Relaxed structures from a DFT study of gaseous CF3NO; name: trifluoronitrosomethane

They can include metastable forms and fragments. An ion may have rearranged or come apart. Learned potentials proposed many of the starting structures.

The neutral form of the molecule with SMILES FC(F)(F)N=O (1 C, 3 F, 1 N and 1 O atoms, singlet), relaxed in ωB97X-D3(BJ):
6
pbc="F F F"
F -0.928 -1.079 -0.642
C -0.403 -0.039 -0.004
F -0.491 1.042 -0.756
F -1.041 0.154 1.145
N 1.037 -0.418 0.352
O 1.826 0.34 -0.095

The cation of the molecule with SMILES FC(F)(F)N=O (1 C, 3 F, 1 N and 1 O atoms, charge +1, doublet), relaxed in ωB97X-D3(BJ):
6
pbc="F F F"
F -1.215 -0.865 -0.55
C -0.668 0.11 0.044
F -0.468 1.165 -0.634
F -0.914 0.252 1.279
N 1.227 -0.617 0.178
O 2.039 -0.044 -0.317

The anion of the molecule with SMILES FC(F)(F)N=O (1 C, 3 F, 1 N and 1 O atoms, charge -1, doublet), relaxed in ωB97X-D3(BJ):
6
pbc="F F F"
F -1.142 -1.047 -0.548
C -0.308 -0.084 -0.067
F -0.583 1.038 -0.814
F -0.795 0.226 1.181
N 1.017 -0.532 -0.108
O 1.811 0.398 0.355

The neutral form of the molecule with SMILES O=N[C](F)F (1 C, 2 F, 1 N and 1 O atoms, doublet), relaxed in ωB97X-D3(BJ):
5
pbc="F F F"
O 1.851 0.07 -0.011
N 0.744 -0.484 0.141
C -0.411 -0.028 0.006
F -0.707 1.204 -0.343
F -1.478 -0.762 0.207

The cation of the molecule with SMILES O=N[C](F)F (1 C, 2 F, 1 N and 1 O atoms, charge +1, singlet), relaxed in ωB97X-D3(BJ):
5
pbc="F F F"
O 0.792 -0.775 1.817
N 0.611 0.217 1.432
C -0.279 0.161 -0.645
F -0.549 1.239 -1.244
F -0.575 -0.842 -1.36

The anion of the molecule with SMILES O=N[C](F)F (1 C, 2 F, 1 N and 1 O atoms, charge -1, singlet), relaxed in ωB97X-D3(BJ):
5
pbc="F F F"
O 1.849 0.177 -0.066
N 0.765 -0.559 0.166
C -0.372 -0.058 0.019
F -0.723 1.192 -0.36
F -1.52 -0.752 0.241

The neutral form of the molecule with SMILES [N]C(F)(F)F (1 C, 3 F and 1 N atoms, triplet), relaxed in ωB97X-D3(BJ):
5
pbc="F F F"
N 1.345 -0.256 -0.402
C -0.012 0.002 0.003
F -0.094 0.035 1.336
F -0.42 1.177 -0.482
F -0.819 -0.958 -0.456

The cation of the molecule with SMILES [N]C(F)(F)F (1 C, 3 F and 1 N atoms, charge +1, doublet), relaxed in ωB97X-D3(BJ):
5
pbc="F F F"
N -0.209 -0.773 -0.657
C -0.222 0.219 0.319
F 0.742 0.957 0.591
F 0.969 -0.761 -1.205
F -1.281 0.359 0.951

The anion of the molecule with SMILES [N]C(F)(F)F (1 C, 3 F and 1 N atoms, charge -1, doublet), relaxed in ωB97X-D3(BJ):
5
pbc="F F F"
N 1.346 -0.286 -0.39
C 0.11 -0.034 -0.026
F -0.091 0.064 1.354
F -0.528 1.209 -0.453
F -0.837 -0.953 -0.484
